Relaxed point defects in ZnTiO3 (R3c)

Each is one defect in a periodic cell, named by the atoms that it adds and removes. Nearby atoms may have rearranged, and its site needn't be the most stable one. Unless it was free, the lattice is the bulk crystal's, which may come from another functional.

N in place of one O atom (NO47Ti16Zn16, charge +3), loosely relaxed in r2SCAN:
80
Lattice="-5.0826 -8.8034 0 -10.1652 0 0 -5.0826 -2.9345 -9.1681" pbc="T T T"
Zn -7.633 -7.319 -9.143
Zn -10.146 -2.939 -9.133
Ti -17.729 -10.25 -8.477
Ti -12.803 -10.163 -8.472
Ti -10.151 -5.855 -8.478
Ti -15.245 -5.915 -8.439
O -9.272 -10.37 -7.568
O -9.111 -7.129 -7.566
O -11.759 -6.177 -7.566
O -14.431 -4.43 -7.563
O -14.386 -10.442 -7.521
O -12.025 -8.823 -7.473
O -17.14 -8.742 -7.537
O -14.235 -7.208 -7.548
O -6.67 -6.041 -7.496
O -9.578 -4.329 -7.541
O -11.785 -2.783 -7.54
O -6.787 -2.735 -7.247
Zn -10.13 -8.689 -6.965
Zn -15.267 -8.781 -6.851
Zn -12.523 -4.528 -6.896
Zn -7.741 -4.505 -6.904
Ti -4.632 -3.009 -6.454
Ti -12.724 -7.372 -6.123
Ti -7.608 -7.352 -6.131
Ti -10.202 -2.9 -6.123
N -6.397 -2.41 -5.88
O -6.187 -3.746 -5.371
O -8.684 -8.681 -5.268
O -11.032 -7.612 -5.252
O -8.252 -5.797 -5.256
O -11.198 -4.295 -5.276
O -15.939 -10.194 -5.228
O -13.716 -8.663 -5.235
O -16.16 -7.514 -5.237
O -13.358 -5.852 -5.247
O -13.535 -3.091 -5.184
O -8.717 -3.167 -5.122
Zn -10.173 -5.865 -4.664
Zn -7.626 -10.223 -4.505
Zn -7.677 -1.459 -4.547
Zn -15.161 -5.982 -4.432
Ti -15.266 -8.839 -3.855
Ti -10.072 -8.648 -3.765
Ti -12.649 -4.388 -3.828
Ti -7.712 -4.369 -3.821
O -11.769 -9.043 -3.081
O -6.57 -5.667 -3.08
O -11.671 -5.764 -2.96
O -4.161 -4.607 -2.988
O -6.976 -2.867 -2.961
O -4.099 -1.305 -2.99
O -6.719 -8.984 -2.907
O -14.604 -7.33 -2.91
O -9.416 -7.246 -2.875
O -9.266 -4.603 -2.896
O -12.036 -2.904 -2.911
O -9.194 -1.301 -2.931
Zn -12.688 -7.386 -2.358
Zn -5.065 -2.934 -2.364
Zn -7.51 -7.257 -2.288
Zn -10.156 -2.917 -2.271
Ti -7.58 -1.502 -1.565
Ti -10.201 -5.839 -1.534
Ti -5.029 -5.811 -1.546
Ti -2.553 -1.457 -1.522
O -13.302 -8.716 -0.733
O -11.127 -7.195 -0.655
O -6.099 -7.149 -0.682
O -13.597 -6.035 -0.671
O -5.728 -4.333 -0.688
O -8.61 -2.777 -0.689
O -3.53 -2.783 -0.678
O -5.97 -1.645 -0.669
Zn -15.214 -8.76 -0.584
O -8.226 -8.772 -0.559
O -8.523 -6.025 -0.62
O -10.822 -4.341 -0.631
O -11.064 -1.64 -0.627
Zn -7.609 -4.353 -0.005

N in place of one O atom (NO47Ti16Zn16, atomic moments summing to 0.7 μB), loosely relaxed in r2SCAN:
80
Lattice="-5.0826 -8.8034 0 -10.1652 0 0 -5.0826 -2.9345 -9.1681" pbc="T T T"
Zn -10.167 -2.947 -9.164
Ti -15.249 -5.894 -8.46
Ti -17.787 -10.272 -8.44
Ti -12.707 -10.275 -8.439
Ti -10.161 -5.884 -8.431
O -14.339 -10.472 -7.551
O -9.263 -10.46 -7.562
O -17.134 -8.758 -7.56
O -14.252 -7.206 -7.563
O -9.183 -7.208 -7.552
O -11.806 -6.078 -7.56
O -6.716 -6.064 -7.571
O -14.578 -4.37 -7.589
O -9.515 -4.365 -7.556
O -11.718 -2.795 -7.559
O -6.636 -2.813 -7.579
O -12.03 -8.783 -7.527
Zn -15.252 -8.815 -6.872
Zn -12.695 -4.415 -6.885
Zn -7.628 -4.412 -6.874
Zn -10.138 -8.813 -6.81
Ti -5.057 -2.998 -6.204
Ti -12.718 -7.343 -6.149
Ti -7.615 -7.338 -6.142
Ti -10.175 -2.947 -6.143
O -15.906 -10.232 -5.263
N -10.837 -10.204 -5.259
O -13.702 -8.66 -5.261
O -16.136 -7.53 -5.272
O -11.067 -7.534 -5.263
O -13.36 -5.829 -5.267
O -8.264 -5.813 -5.273
O -11.153 -4.274 -5.267
O -6.061 -4.258 -5.263
O -13.606 -3.137 -5.274
O -8.54 -3.144 -5.265
O -8.576 -8.637 -5.243
Zn -12.706 -10.283 -4.634
Zn -10.148 -5.875 -4.572
Zn -5.085 -5.874 -4.574
Zn -2.555 -1.469 -4.586
Ti -15.251 -8.81 -3.853
Ti -12.708 -4.405 -3.851
Ti -7.624 -4.393 -3.851
Ti -10.199 -8.792 -3.824
O -6.724 -9.003 -2.972
O -14.602 -7.293 -2.969
O -9.501 -7.243 -2.972
O -11.72 -5.717 -2.969
O -6.636 -5.722 -2.973
O -9.257 -4.585 -2.973
O -4.18 -4.599 -2.975
O -12.06 -2.885 -2.978
O -6.965 -2.882 -2.973
O -9.171 -1.322 -2.979
O -4.122 -1.333 -2.988
O -11.8 -8.96 -2.904
Zn -12.719 -7.31 -2.274
Zn -7.622 -7.341 -2.309
Zn -10.165 -2.934 -2.303
Zn -5.085 -2.95 -2.272
Ti -10.152 -5.884 -1.564
Ti -5.091 -5.88 -1.561
Ti -7.622 -1.465 -1.562
Ti -2.545 -1.477 -1.565
O -13.36 -8.76 -0.666
O -8.282 -8.763 -0.689
O -11.141 -7.189 -0.666
O -6.07 -7.199 -0.683
O -13.606 -6.066 -0.691
O -8.518 -6.061 -0.668
O -10.811 -4.354 -0.685
O -5.734 -4.362 -0.679
O -8.61 -2.796 -0.689
O -3.527 -2.8 -0.679
O -11.071 -1.666 -0.695
O -5.986 -1.672 -0.675
Zn -12.701 -4.412 -0.004
Zn -7.62 -4.402 -0.001
Zn -10.167 -0.009 -0.017

N in place of one O atom (NO47Ti16Zn16, charge +2, atomic moments summing to 0.8 μB), loosely relaxed in r2SCAN:
80
Lattice="-5.0826 -8.8034 0 -10.1652 0 0 -5.0826 -2.9345 -9.1681" pbc="T T T"
Zn -10.121 -11.673 -9.129
Ti -17.764 -10.262 -8.416
Ti -12.682 -10.252 -8.397
Ti -15.239 -5.932 -8.443
Ti -10.171 -5.833 -8.446
O -14.319 -10.463 -7.554
O -9.135 -7.144 -7.609
O -11.798 -6.077 -7.579
O -6.702 -6.046 -7.556
O -14.521 -4.419 -7.551
O -9.501 -4.34 -7.561
O -11.68 -2.77 -7.565
O -9.258 -10.474 -7.511
O -11.99 -8.795 -7.473
O -17.148 -8.744 -7.538
O -14.249 -7.242 -7.535
O -6.592 -2.778 -7.479
Zn -15.276 -8.84 -6.867
Zn -10.075 -8.759 -6.948
Zn -12.608 -4.406 -6.878
Zn -7.626 -4.398 -6.865
Ti -12.785 -7.338 -6.165
Ti -5 -3.147 -6.238
Ti -10.124 -2.924 -6.152
Ti -7.614 -7.313 -6.147
O -15.881 -10.204 -5.278
O -8.659 -8.625 -5.287
O -11.058 -7.45 -5.296
O -8.269 -5.796 -5.266
O -11.138 -4.216 -5.265
O -13.534 -3.169 -5.319
O -8.491 -3.106 -5.261
O -13.678 -8.667 -5.217
O -16.161 -7.539 -5.249
O -13.348 -5.843 -5.245
O -6.039 -4.297 -5.238
N -5.505 -1.584 -4.886
Zn -17.785 -10.249 -4.718
Zn -10.145 -5.76 -4.588
Zn -15.238 -5.908 -4.536
Zn -7.653 -1.471 -4.483
Ti -10.353 -8.509 -3.907
Ti -15.282 -8.817 -3.85
Ti -12.72 -4.388 -3.846
Ti -7.61 -4.409 -3.843
O -4.724 -1.596 -3.756
O -6.83 -9.053 -3.006
O -11.876 -8.898 -2.952
O -11.704 -5.693 -2.971
O -9.257 -4.602 -2.971
O -4.179 -4.615 -2.97
O -7.013 -2.871 -2.954
O -12.112 -2.827 -2.967
O -14.65 -7.309 -2.949
O -9.477 -7.259 -2.899
O -6.645 -5.72 -2.941
O -9.226 -1.322 -2.938
Zn -7.601 -7.347 -2.257
Zn -10.174 -2.973 -2.347
Zn -12.759 -7.255 -2.244
Zn -5.138 -3.021 -2.209
Ti -10.146 -5.863 -1.526
Ti -5.097 -5.885 -1.548
Ti -7.657 -1.456 -1.529
Ti -2.381 -1.466 -1.493
O -3.562 -2.749 -0.795
O -8.27 -8.775 -0.71
O -11.145 -7.16 -0.657
O -6.083 -7.199 -0.657
O -13.616 -6.066 -0.674
O -5.73 -4.36 -0.668
O -10.832 -4.307 -0.684
O -8.614 -2.794 -0.666
O -5.971 -1.64 -0.722
O -13.349 -8.748 -0.639
O -8.521 -6.044 -0.619
O -11.011 -1.612 -0.595
Zn -10.146 -8.787 -0.016
Zn -7.604 -4.388 -0.016
Zn -2.577 -4.378 -0.032

N in place of one O atom (NO113Ti38Zn38, charge -1), relaxed in r2SCAN:
190
Lattice="7.6239 10.2706 4.584 12.7066 -1.4672 -4.584 -5.0826 11.7378 -4.584" pbc="T T T"
Zn 7.634 10.26 -9.15
O 8.292 8.83 -7.585
O 6.066 10.415 -7.571
O 8.55 11.532 -7.58
Zn 5.101 8.802 -6.861
Zn 10.152 8.819 -6.862
Zn 7.603 13.158 -6.796
Ti 10.166 5.868 -6.141
Ti 2.54 10.273 -6.142
Ti 7.598 10.337 -6.111
Ti 10.171 14.677 -6.135
O 12.055 2.98 -5.26
O 9.18 4.544 -5.264
O 6.719 5.679 -5.269
O 11.805 5.671 -5.264
O 4.42 7.376 -5.263
O 9.512 7.377 -5.259
O 6.611 8.942 -5.257
O 11.737 8.943 -5.262
O 1.555 8.951 -5.263
O -0.901 10.082 -5.264
O 4.163 10.081 -5.251
O 9.292 10.068 -5.264
O 1.886 11.791 -5.266
O 12.059 11.784 -5.264
O 4.088 13.364 -5.266
O 11.824 14.486 -5.266
O 9.526 16.207 -5.269
O 11.729 17.758 -5.264
N 6.998 11.838 -5.249
O 9.231 13.382 -5.224
O 6.698 14.539 -5.242
Zn 10.163 2.934 -4.573
Zn 2.537 7.34 -4.577
Zn 7.616 7.348 -4.593
Zn 12.707 7.326 -4.576
Zn 0.002 11.742 -4.576
Zn 5.124 11.743 -4.641
Zn 10.16 11.734 -4.577
Zn 7.644 16.143 -4.555
Zn 12.717 16.145 -4.578
Ti 10.168 0.005 -3.85
Ti 7.621 4.411 -3.853
Ti -0.003 8.799 -3.853
Ti 5.094 8.812 -3.85
Ti 10.161 8.821 -3.859
Ti 7.577 13.15 -3.865
Ti -2.533 13.209 -3.854
Ti 2.553 13.203 -3.853
Ti 12.705 13.208 -3.853
Ti 12.71 4.385 -3.838
Ti 10.169 17.616 -3.849
Ti 15.258 17.608 -3.847
O 8.527 -0.186 -2.971
O 5.74 1.519 -2.973
O 10.804 1.532 -2.98
O 3.529 3.081 -2.974
O 8.599 3.091 -2.976
O 13.673 3.053 -2.952
O 5.982 4.218 -2.975
O 11.063 4.222 -2.976
O 3.195 5.916 -2.967
O 8.277 5.926 -2.977
O 13.362 5.91 -2.97
O 0.984 7.479 -2.967
O 6.07 7.481 -2.967
O 11.156 7.487 -2.976
O -1.639 8.62 -2.967
O 3.44 8.606 -2.973
O 8.526 8.62 -2.973
O 13.613 8.614 -2.973
O 0.66 10.314 -2.976
O 10.826 10.319 -2.961
O 15.9 10.318 -2.97
O -1.541 11.884 -2.976
O 3.536 11.884 -2.979
O 13.696 11.882 -2.975
O 0.912 13.015 -2.972
O 11.079 13.015 -2.963
O 16.151 13.017 -2.968
O -1.878 14.726 -2.974
O 3.197 14.725 -2.974
O 13.361 14.718 -2.972
O 8.267 14.758 -2.978
O 0.987 16.288 -2.977
O 6.056 16.305 -2.956
O 11.149 16.284 -2.977
O 16.243 16.274 -2.975
O 3.441 17.42 -2.977
O 8.536 17.437 -2.968
O 13.607 17.408 -2.976
O 10.831 19.128 -2.969
O 5.73 10.313 -2.946
O 8.63 11.892 -2.936
O 5.98 13.035 -2.903
Zn 7.627 1.476 -2.286
Zn 0.003 5.867 -2.278
Zn 5.083 5.876 -2.284
Zn 10.166 5.884 -2.293
Zn 15.249 5.876 -2.282
Zn 2.55 10.269 -2.296
Zn 7.626 10.284 -2.292
Zn 12.709 10.273 -2.282
Zn 0.008 14.672 -2.289
Zn 5.08 14.69 -2.274
Zn 10.141 14.669 -2.311
Zn 15.245 14.675 -2.289
Zn 7.617 19.076 -2.279
Ti 0.002 2.932 -1.555
Ti 5.084 2.94 -1.561
Ti 10.169 2.953 -1.554
Ti 2.541 7.336 -1.559
Ti 7.623 7.344 -1.564
Ti 12.707 7.338 -1.561
Ti 17.792 7.34 -1.56
Ti 0.003 11.734 -1.561
Ti 5.084 11.748 -1.56
Ti 10.16 11.742 -1.555
Ti 15.247 11.741 -1.56
Ti 2.543 16.141 -1.561
Ti 7.636 16.119 -1.571
Ti 12.699 16.14 -1.561
Ti 5.083 20.539 -1.562
O 1.896 0.048 -0.691
O 4.105 1.614 -0.688
O 1.646 2.748 -0.687
O 6.719 2.752 -0.681
O 4.431 4.453 -0.681
O 9.501 4.472 -0.685
O 1.56 6.009 -0.672
O 6.638 6.021 -0.682
O 11.729 6.016 -0.677
O 4.181 7.15 -0.682
O 9.264 7.157 -0.686
O 14.348 7.156 -0.682
O 1.888 8.847 -0.678
O 6.972 8.855 -0.68
O 12.058 8.853 -0.68
O 17.136 8.855 -0.686
O 4.091 10.417 -0.679
O 9.182 10.417 -0.67
O 14.267 10.417 -0.679
O 19.352 10.411 -0.68
O 1.644 11.546 -0.683
O 6.72 11.546 -0.669
O 11.809 11.547 -0.678
O 16.887 11.548 -0.686
O 4.424 13.253 -0.662
O 9.513 13.257 -0.671
O 14.592 13.255 -0.681
O 1.563 14.816 -0.683
O 6.639 14.822 -0.665
O 11.718 14.815 -0.684
O 4.181 15.95 -0.678
O 9.268 15.949 -0.673
O 1.892 17.652 -0.69
O 6.978 17.655 -0.682
O 4.106 19.21 -0.694
O 1.642 20.349 -0.69
Zn 2.542 4.399 0.016
Zn 7.621 4.41 0.003
Zn 5.082 8.81 0
Zn 10.17 8.81 0.004
Zn 15.254 8.808 0.01
Zn 2.541 13.205 0.008
Zn 7.622 13.208 0.003
Zn 12.704 13.206 0.002
Zn 5.094 17.607 0.004
Ti 5.081 5.873 0.732
Ti 10.163 5.874 0.73
Ti 2.543 10.273 0.729
Ti 7.624 10.275 0.733
Ti 12.708 10.275 0.733
Ti 5.084 14.672 0.738
Ti 10.165 14.675 0.731
O 3.444 5.688 1.603
O 5.737 7.389 1.606
O 10.819 7.394 1.603
O 3.528 8.95 1.61
O 13.69 8.948 1.61
O 8.61 8.951 1.61
O 5.985 10.082 1.61
O 11.072 10.084 1.61
O 8.278 11.788 1.614
O 6.069 13.349 1.617
O 8.528 14.482 1.615
O 5.741 16.186 1.616
Zn 7.625 7.339 2.293
Zn 5.082 11.738 2.296
Zn 10.167 11.741 2.295

N in place of one O atom (NO113Ti38Zn38, charge +1), relaxed in r2SCAN:
190
Lattice="7.6239 10.2706 4.584 12.7066 -1.4672 -4.584 -5.0826 11.7378 -4.584" pbc="T T T"
O 8.304 8.821 -7.586
O 8.542 11.526 -7.56
O 6.094 10.437 -7.474
Zn 5.087 8.795 -6.86
Zn 10.205 8.796 -6.892
Zn 7.698 13.191 -6.877
Ti 7.652 10.154 -6.185
Ti 10.17 5.857 -6.139
Ti 2.557 10.259 -6.12
Ti 10.174 14.702 -6.143
O 12.067 2.974 -5.26
O 9.181 4.538 -5.253
O 6.718 5.648 -5.259
O 11.808 5.671 -5.261
O 4.422 7.363 -5.255
O 9.52 7.362 -5.251
O 6.648 8.884 -5.254
O 11.746 8.944 -5.252
O 9.323 10.023 -5.342
O -0.898 10.08 -5.261
O 1.904 11.78 -5.25
O 12.042 11.786 -5.274
O 9.181 13.411 -5.27
O 6.712 14.572 -5.289
O 9.52 16.223 -5.266
O 11.731 17.763 -5.251
O 1.563 8.946 -5.248
O 4.194 10.062 -5.249
O 4.131 13.335 -5.239
O 11.8 14.482 -5.249
N 7.131 11.688 -4.992
Zn 10.122 11.751 -4.692
Zn 10.188 2.941 -4.592
Zn 2.535 7.33 -4.567
Zn 7.632 7.295 -4.567
Zn 12.713 7.329 -4.584
Zn 0.012 11.732 -4.569
Zn 5.126 11.7 -4.554
Zn 12.698 16.138 -4.569
Zn 7.643 16.25 -4.59
Ti 7.634 4.401 -3.855
Ti 10.147 8.801 -3.868
Ti -2.523 13.205 -3.852
Ti 12.678 13.189 -3.857
Ti 7.428 13.457 -3.93
Ti 15.247 17.577 -3.862
Ti 10.186 0.013 -3.819
Ti 12.708 4.411 -3.844
Ti 0.008 8.796 -3.84
Ti 5.078 8.779 -3.837
O 7.988 11.61 -3.756
Ti 2.551 13.201 -3.837
Ti 10.175 17.618 -3.841
O 8.548 -0.193 -2.952
O 3.533 3.074 -2.976
O 8.619 3.057 -2.96
O 13.703 3.092 -2.976
O 5.999 4.204 -2.962
O 11.059 4.211 -2.981
O 3.194 5.893 -2.96
O 8.285 5.902 -2.963
O 13.357 5.925 -2.962
O 0.983 7.472 -2.962
O 6.068 7.459 -2.959
O 11.154 7.508 -2.974
O -1.637 8.601 -2.971
O 3.433 8.586 -2.968
O 8.524 8.597 -2.982
O 13.612 8.613 -2.973
O 0.663 10.313 -2.962
O 10.743 10.373 -2.985
O -1.532 11.883 -2.982
O 3.531 11.879 -2.957
O 13.655 11.876 -2.95
O 0.915 13.01 -2.964
O 10.968 12.959 -3.008
O -1.888 14.724 -2.969
O 3.169 14.729 -2.957
O 13.332 14.691 -2.962
O 0.977 16.285 -2.954
O 6.08 16.309 -2.972
O 11.152 16.286 -2.968
O 16.232 16.267 -2.971
O 3.443 17.417 -2.961
O 8.535 17.43 -2.967
O 13.613 17.405 -2.966
O 10.832 19.13 -2.962
O 5.746 1.504 -2.949
O 10.874 1.493 -2.909
O 5.664 10.291 -2.93
O 15.897 10.32 -2.941
O 16.141 13.006 -2.949
O 5.928 13.118 -2.91
O 8.306 14.749 -2.938
Zn 7.621 1.445 -2.259
Zn 0.006 5.856 -2.282
Zn 5.08 5.855 -2.273
Zn 10.18 5.887 -2.291
Zn 15.25 5.886 -2.28
Zn 7.566 10.217 -2.265
Zn 12.692 10.247 -2.327
Zn 2.553 10.257 -2.283
Zn -0.002 14.663 -2.293
Zn 10.18 14.668 -2.293
Zn 15.232 14.66 -2.288
Zn 7.618 19.068 -2.268
Zn 5.034 14.75 -2.228
Ti 0.01 2.93 -1.555
Ti 10.094 2.95 -1.588
Ti 7.618 7.324 -1.551
Ti 12.715 7.365 -1.564
Ti 0.014 11.729 -1.552
Ti 12.7 16.133 -1.555
Ti 5.096 20.537 -1.566
Ti 5.091 2.93 -1.541
Ti 2.544 7.335 -1.547
Ti 17.803 7.338 -1.544
Ti 10.316 11.733 -1.508
Ti 15.255 11.727 -1.534
Ti 5.058 11.761 -1.545
Ti 2.515 16.138 -1.547
Ti 7.627 16.141 -1.54
O 9.146 10.448 -0.794
O 1.905 0.048 -0.694
O 4.11 1.609 -0.673
O 1.649 2.739 -0.682
O 6.735 2.738 -0.672
O 4.437 4.445 -0.669
O 9.503 4.453 -0.674
O 1.557 6.011 -0.675
O 6.643 6.008 -0.666
O 11.702 6.053 -0.693
O 4.185 7.143 -0.673
O 9.259 7.157 -0.677
O 14.342 7.167 -0.669
O 6.963 8.846 -0.682
O 1.899 8.851 -0.67
O 12.046 8.895 -0.702
O 17.167 8.855 -0.653
O 4.094 10.427 -0.653
O 14.271 10.409 -0.657
O 19.358 10.414 -0.659
O 1.643 11.552 -0.662
O 6.735 11.561 -0.726
O 9.491 13.222 -0.741
O 14.606 13.242 -0.662
O 1.536 14.817 -0.652
O 6.635 14.835 -0.655
O 11.712 14.799 -0.688
O 9.264 15.945 -0.664
O 4.164 15.95 -0.667
O 1.878 17.656 -0.672
O 6.974 17.663 -0.673
O 4.098 19.213 -0.7
O 1.653 20.362 -0.671
O 16.897 11.547 -0.64
O 11.86 11.576 -0.632
O 4.411 13.252 -0.636
Zn 0.029 0.008 -0.011
Zn 2.543 4.402 0.004
Zn 7.619 4.404 0.027
Zn 5.079 8.805 0.011
Zn 10.151 8.836 -0.023
Zn 15.276 8.809 0.012
Zn 2.525 13.211 0.034
Zn 7.628 13.212 -0.001
Zn 5.086 17.608 0.006
Zn 12.741 13.245 0.064
Ti 5.085 5.88 0.745
Ti 10.158 5.887 0.739
Ti 2.556 10.276 0.741
Ti 7.616 10.286 0.722
Ti 10.166 14.672 0.733
Ti 12.742 10.246 0.766
Ti 5.079 14.663 0.759
O 3.451 5.696 1.616
O 5.749 7.392 1.621
O 10.823 7.395 1.607
O 13.705 8.934 1.637
O 3.537 8.957 1.628
O 8.625 8.967 1.575
O 5.996 10.093 1.61
O 11.073 10.082 1.595
O 8.286 11.786 1.598
O 6.068 13.342 1.628
O 8.527 14.466 1.604
O 5.737 16.18 1.625
Zn 7.643 7.353 2.284
Zn 5.083 11.738 2.322
Zn 10.173 11.737 2.299

Sb in place of one Ti atom (O48SbTi15Zn16, charge +1), loosely relaxed in r2SCAN:
80
Lattice="-5.0826 -8.8034 0 -10.1652 0 0 -5.0826 -2.9345 -9.1681" pbc="T T T"
Zn -12.707 -7.321 -9.163
Zn -7.641 -7.346 -9.162
Zn -10.15 -2.945 -9.164
Ti -17.745 -10.267 -8.454
Ti -12.732 -10.235 -8.455
Ti -15.272 -5.907 -8.454
Ti -10.168 -5.868 -8.441
O -14.339 -10.461 -7.552
O -12.063 -8.764 -7.552
O -14.267 -7.183 -7.552
O -9.163 -7.178 -7.556
O -11.802 -6.08 -7.557
O -9.532 -4.346 -7.555
O -11.726 -2.779 -7.553
O -9.305 -10.45 -7.544
O -17.141 -8.763 -7.548
O -6.71 -6.061 -7.55
O -14.563 -4.325 -7.542
O -6.636 -2.831 -7.537
Zn -15.248 -8.804 -6.855
Zn -10.177 -8.741 -6.863
Zn -12.648 -4.423 -6.858
Zn -7.674 -4.444 -6.858
Sb -5.085 -2.935 -6.264
Ti -12.713 -7.337 -6.13
Ti -7.627 -7.344 -6.13
Ti -10.162 -2.934 -6.13
O -15.893 -10.223 -5.256
O -10.843 -10.204 -5.285
O -13.698 -8.655 -5.259
O -16.151 -7.536 -5.262
O -11.067 -7.526 -5.262
O -13.355 -5.821 -5.25
O -8.279 -5.822 -5.256
O -11.151 -4.26 -5.258
O -6.066 -4.288 -5.281
O -13.583 -3.11 -5.285
O -8.528 -3.129 -5.253
O -8.611 -8.657 -5.25
Zn -7.612 -10.259 -4.568
Zn -15.245 -5.886 -4.569
Zn -10.168 -5.87 -4.583
Zn -7.638 -1.464 -4.569
Ti -15.251 -8.803 -3.852
Ti -10.16 -8.8 -3.838
Ti -12.712 -4.407 -3.838
Ti -7.631 -4.397 -3.839
O -11.798 -8.995 -2.971
O -6.72 -9.003 -2.967
O -14.604 -7.285 -2.966
O -9.514 -7.284 -2.951
O -11.72 -5.724 -2.954
O -6.639 -5.719 -2.971
O -9.266 -4.594 -2.953
O -4.18 -4.59 -2.964
O -12.057 -2.89 -2.968
O -6.969 -2.889 -2.964
O -9.172 -1.315 -2.969
O -4.1 -1.323 -2.967
Zn -12.715 -7.343 -2.304
Zn -7.616 -7.339 -2.303
Zn -10.166 -2.924 -2.305
Zn -5.084 -2.935 -2.284
Ti -10.168 -5.871 -1.563
Ti -5.083 -5.86 -1.558
Ti -7.616 -1.477 -1.558
Ti -2.553 -1.476 -1.558
O -8.264 -8.759 -0.668
O -13.347 -8.746 -0.686
O -11.152 -7.191 -0.656
O -6.083 -7.19 -0.685
O -13.618 -6.07 -0.67
O -8.529 -6.062 -0.662
O -10.817 -4.355 -0.657
O -5.736 -4.353 -0.672
O -8.613 -2.78 -0.669
O -3.528 -2.793 -0.673
O -11.062 -1.671 -0.689
O -5.981 -1.66 -0.677
Zn -15.245 -8.803 -0.169

Sb in place of one Ti atom (O48SbTi15Zn16, atomic moments summing to 0.9 μB), loosely relaxed in r2SCAN:
80
Lattice="-5.0826 -8.8034 0 -10.1652 0 0 -5.0826 -2.9345 -9.1681" pbc="T T T"
Zn -12.713 -7.334 -9.159
Zn -7.628 -7.341 -9.158
Zn -10.158 -2.933 -9.163
Ti -17.742 -10.261 -8.468
Ti -12.733 -10.238 -8.459
Ti -15.27 -5.916 -8.463
Ti -10.17 -5.87 -8.441
O -14.345 -10.46 -7.55
O -9.294 -10.442 -7.556
O -9.172 -7.181 -7.556
O -11.801 -6.07 -7.555
O -9.531 -4.351 -7.553
O -14.562 -4.336 -7.56
O -17.14 -8.755 -7.547
O -12.055 -8.749 -7.544
O -14.263 -7.193 -7.548
O -6.732 -6.062 -7.544
O -11.716 -2.789 -7.547
O -6.648 -2.83 -7.55
Zn -15.251 -8.805 -6.866
Zn -10.175 -8.747 -6.867
Zn -12.652 -4.417 -6.866
Zn -7.674 -4.444 -6.864
Sb -5.078 -2.934 -6.26
Ti -12.709 -7.34 -6.137
Ti -7.625 -7.336 -6.136
Ti -10.167 -2.934 -6.138
O -15.893 -10.221 -5.252
O -10.853 -10.181 -5.271
O -13.698 -8.654 -5.254
O -8.611 -8.66 -5.258
O -16.15 -7.536 -5.256
O -11.07 -7.514 -5.256
O -13.359 -5.819 -5.257
O -8.291 -5.832 -5.256
O -11.142 -4.259 -5.253
O -6.086 -4.306 -5.271
O -13.554 -3.115 -5.269
O -8.525 -3.126 -5.262
Zn -7.608 -10.246 -4.562
Zn -15.237 -5.894 -4.563
Zn -10.167 -5.868 -4.564
Zn -7.65 -1.465 -4.56
Ti -15.25 -8.803 -3.849
Ti -10.163 -8.807 -3.841
Ti -12.712 -4.405 -3.842
Ti -7.623 -4.398 -3.845
O -11.802 -8.993 -2.964
O -6.72 -8.997 -2.965
O -14.596 -7.288 -2.963
O -9.512 -7.288 -2.956
O -11.725 -5.725 -2.957
O -6.638 -5.724 -2.957
O -9.269 -4.598 -2.964
O -4.189 -4.588 -2.97
O -12.055 -2.89 -2.959
O -6.966 -2.874 -2.966
O -9.179 -1.319 -2.964
O -4.095 -1.336 -2.971
Zn -12.705 -7.336 -2.295
Zn -7.625 -7.337 -2.296
Zn -10.161 -2.937 -2.299
Zn -5.086 -2.936 -2.283
Ti -10.16 -5.866 -1.58
Ti -5.089 -5.859 -1.56
Ti -7.611 -1.475 -1.554
Ti -2.552 -1.478 -1.559
O -13.355 -8.751 -0.682
O -8.272 -8.765 -0.675
O -11.153 -7.197 -0.671
O -6.073 -7.193 -0.677
O -13.62 -6.056 -0.676
O -8.521 -6.062 -0.673
O -10.818 -4.35 -0.668
O -5.74 -4.35 -0.67
O -8.602 -2.786 -0.679
O -3.53 -2.795 -0.672
O -11.067 -1.665 -0.684
O -5.977 -1.658 -0.672
Zn -15.245 -8.807 -0.143
